Relaxed crystal structures

TiTa3C4 (Pm-3m), relaxed in PBEsol:
{"group": "Pm-3m", "cell": {"a": 4.409}, "sites": [["Ti", "1a", 0, 0, 0], ["Ta", "3c", 0, 0.5, 0.5], ["C", "1b", 0.5, 0.5, 0.5], ["C", "3d", 0.5, 0, 0]]}
